Relaxed point defects in Ti2GeSi (P21/m)

Each is one defect in a periodic cell, named by the atoms that it adds and removes. Nearby atoms may have rearranged, and its site needn't be the most stable one. Unless it was free, the lattice is the bulk crystal's, which may come from another functional.

Sb in place of one Ti atom (Ge16SbSi16Ti31), relaxed in r2SCAN:
64
Lattice="5.0237 -7.3502 6.6156 -10.0475 0 -13.2312 0.0325 0 -13.2468" pbc="T T T"
Ge -9.186 -0.918 -23.46
Si -8.206 -0.927 -20.115
Si -6.77 -2.759 -19.556
Sb -4.641 -6.431 -19.033
Ti -4.326 -2.727 -18.736
Ti -6.81 -4.633 -17.803
Ti -6.819 -0.93 -17.77
Ge -9.214 -0.93 -16.86
Ge -4.182 -0.92 -16.873
Ge -4.162 -4.595 -16.844
Ge -5.788 -2.784 -16.218
Ti -3.151 -2.745 -15.295
Ti -3.169 -6.431 -15.248
Ti -5.646 -0.934 -14.37
Ti -5.614 -4.609 -14.312
Si -8.196 -1.003 -13.553
Si -3.183 -4.586 -13.499
Si -3.255 -0.97 -13.536
Si -6.778 -2.793 -12.956
Si -1.766 -6.431 -12.935
Si -1.747 -2.754 -12.941
Ti -4.361 -6.431 -12.112
Ti 0.671 -6.431 -12.121
Ti -4.366 -2.767 -12.111
Ti 0.698 -2.786 -12.121
Ti -1.796 -4.583 -11.154
Ti -6.831 -0.955 -11.181
Ti -1.786 -0.879 -11.187
Ti -6.841 -4.584 -11.144
Ge 0.841 -4.592 -10.257
Ge -4.194 -0.891 -10.28
Ge -4.19 -4.583 -10.245
Ge -0.8 -6.431 -9.596
Ge -5.813 -2.74 -9.584
Ge -0.764 -2.729 -9.602
Ti -3.187 -6.431 -8.7
Ti 1.827 -6.431 -8.713
Ti 1.872 -2.768 -8.679
Ti -3.155 -2.702 -8.712
Ti -0.622 -4.578 -7.755
Ti -5.679 -4.581 -7.741
Ti -5.646 -0.908 -7.713
Ti -0.59 -0.904 -7.696
Si -3.172 -4.51 -6.937
Si 1.768 -4.543 -6.92
Si -3.207 -0.906 -6.895
Si -1.767 -6.431 -6.381
Si 2.994 -6.431 -6.438
Si -1.755 -2.72 -6.34
Ti 0.601 -6.431 -5.548
Ti 0.658 -2.746 -5.496
Ti -1.808 -4.558 -4.565
Ti -1.817 -0.929 -4.528
Ge 0.829 -4.622 -3.665
Ge -0.844 -6.431 -2.981
Ge -0.79 -2.773 -2.969
Ge 4.218 -6.431 -2.907
Ti 1.83 -6.431 -2.053
Ti 1.868 -2.811 -2.097
Ti -0.622 -4.605 -1.097
Ti -0.656 -0.932 -1.125
Si 1.817 -4.607 -0.279
Si 3.244 -6.431 0.314
Ge 4.212 -6.431 3.632

Sb in place of one Ge atom (Ge15SbSi16Ti32), relaxed in r2SCAN:
64
Lattice="5.0237 -7.3502 6.6156 -10.0475 0 -13.2312 0.0325 0 -13.2468" pbc="T T T"
Ge -9.197 -0.922 -23.5
Si -8.222 -0.929 -20.124
Si -6.808 -2.773 -19.556
Ti -4.361 -6.431 -18.76
Ti -4.357 -2.756 -18.761
Ti -6.798 -4.599 -17.799
Ti -6.83 -0.919 -17.78
Ge -4.173 -4.591 -16.885
Ge -9.225 -0.914 -16.879
Ge -4.179 -0.919 -16.885
Ge -5.811 -2.757 -16.216
Ti -3.169 -2.75 -15.303
Ti -3.28 -6.431 -15.242
Ti -5.634 -4.599 -14.351
Ti -5.641 -0.918 -14.347
Si -3.199 -4.583 -13.508
Si -8.243 -0.919 -13.526
Si -3.207 -0.914 -13.526
Si -6.815 -2.774 -12.98
Si -1.779 -6.431 -12.943
Si -1.784 -2.74 -12.94
Ti -4.38 -6.431 -12.129
Ti 0.665 -6.431 -12.138
Ti -4.39 -2.77 -12.144
Ti 0.667 -2.757 -12.145
Ti -6.844 -4.595 -11.172
Ti -1.806 -4.593 -11.165
Ti -6.859 -0.987 -11.216
Ti -1.774 -0.913 -11.183
Ge -4.201 -4.598 -10.264
Ge 0.845 -4.594 -10.27
Ge -4.134 -0.981 -10.3
Ge -0.79 -6.431 -9.599
Ge -5.832 -2.763 -9.588
Ge -0.787 -2.755 -9.6
Ti -3.185 -6.431 -8.693
Ti 1.855 -6.431 -8.697
Ti -3.182 -2.767 -8.69
Ti 1.855 -2.763 -8.688
Ti -5.658 -4.595 -7.72
Ti -0.618 -4.594 -7.731
Ti -5.651 -0.984 -7.657
Ti -0.61 -0.913 -7.735
Si -3.22 -4.594 -6.911
Si 1.817 -4.598 -6.91
Si -3.217 -0.912 -6.908
Si -1.791 -2.739 -6.364
Si -1.792 -6.431 -6.339
Si 3.251 -6.431 -6.349
Ti 0.651 -6.431 -5.514
Ti 0.634 -2.743 -5.528
Ti -1.836 -4.526 -4.6
Ti -1.82 -0.918 -4.556
Ge 0.89 -4.531 -3.685
Sb -0.858 -6.431 -2.953
Ge 4.223 -6.431 -2.992
Ge -0.808 -2.749 -2.973
Ti 1.847 -6.431 -2.085
Ti 1.842 -2.746 -2.074
Ti -0.635 -0.918 -1.104
Ti -0.627 -4.529 -1.041
Si 1.807 -4.601 -0.293
Si 3.234 -6.431 0.277
Ge 4.213 -6.431 3.639

Sb in place of one Si atom (Ge16SbSi15Ti32), relaxed in r2SCAN:
64
Lattice="5.0237 -7.3502 6.6156 -10.0475 0 -13.2312 0.0325 0 -13.2468" pbc="T T T"
Ge -9.22 -0.913 -23.506
Si -8.229 -0.915 -20.145
Si -6.8 -2.751 -19.576
Ti -4.387 -6.431 -18.764
Ti -4.367 -2.732 -18.75
Ti -6.837 -4.604 -17.801
Ti -6.826 -0.913 -17.788
Ge -4.196 -4.6 -16.89
Ge -9.216 -0.914 -16.885
Ge -4.181 -0.914 -16.884
Ge -5.82 -2.782 -16.252
Ti -3.171 -6.431 -15.316
Ti -3.172 -2.76 -15.321
Ti -5.643 -4.601 -14.351
Ti -5.607 -1.024 -14.401
Si -8.319 -1.002 -13.551
Si -3.205 -4.598 -13.529
Si -3.202 -0.927 -13.531
Si -1.774 -6.431 -12.96
Si -1.776 -2.762 -12.96
Si -6.816 -2.776 -12.949
Ti -4.379 -6.431 -12.138
Ti 0.66 -6.431 -12.138
Ti -4.378 -2.77 -12.134
Ti 0.657 -2.781 -12.134
Ti -6.846 -4.603 -11.163
Ti -1.802 -4.599 -11.173
Ti -1.813 -0.908 -11.185
Ti -6.863 -1.032 -11.083
Ge -4.192 -4.599 -10.269
Ge 0.843 -4.599 -10.269
Ge -4.207 -0.934 -10.252
Ge -0.792 -6.431 -9.586
Ge -5.817 -2.787 -9.561
Ge -0.796 -2.73 -9.636
Ti -3.201 -6.431 -8.694
Ti 1.86 -6.431 -8.693
Ti 1.852 -2.752 -8.705
Ti -3.173 -2.736 -8.703
Ti -0.583 -4.489 -7.785
Ti -5.681 -4.597 -7.727
Ti -5.659 -0.914 -7.721
Ti -0.619 -0.912 -7.735
Si 1.822 -4.585 -6.915
Si -3.296 -4.51 -6.935
Si -3.223 -0.908 -6.907
Si 3.263 -6.431 -6.358
Sb -1.68 -6.431 -6.28
Si -1.792 -2.737 -6.333
Ti 0.646 -2.742 -5.518
Ti 0.812 -6.431 -5.443
Ti -1.84 -4.481 -4.467
Ti -1.822 -0.91 -4.547
Ge 0.816 -4.579 -3.636
Ge -0.81 -6.431 -2.968
Ge 4.226 -6.431 -2.988
Ge -0.793 -2.725 -2.946
Ti 1.838 -6.431 -2.08
Ti 1.85 -2.777 -2.088
Ti -0.635 -4.598 -1.105
Ti -0.657 -0.916 -1.112
Si 1.8 -4.604 -0.291
Si 3.232 -6.431 0.278
Ge 4.219 -6.431 3.637
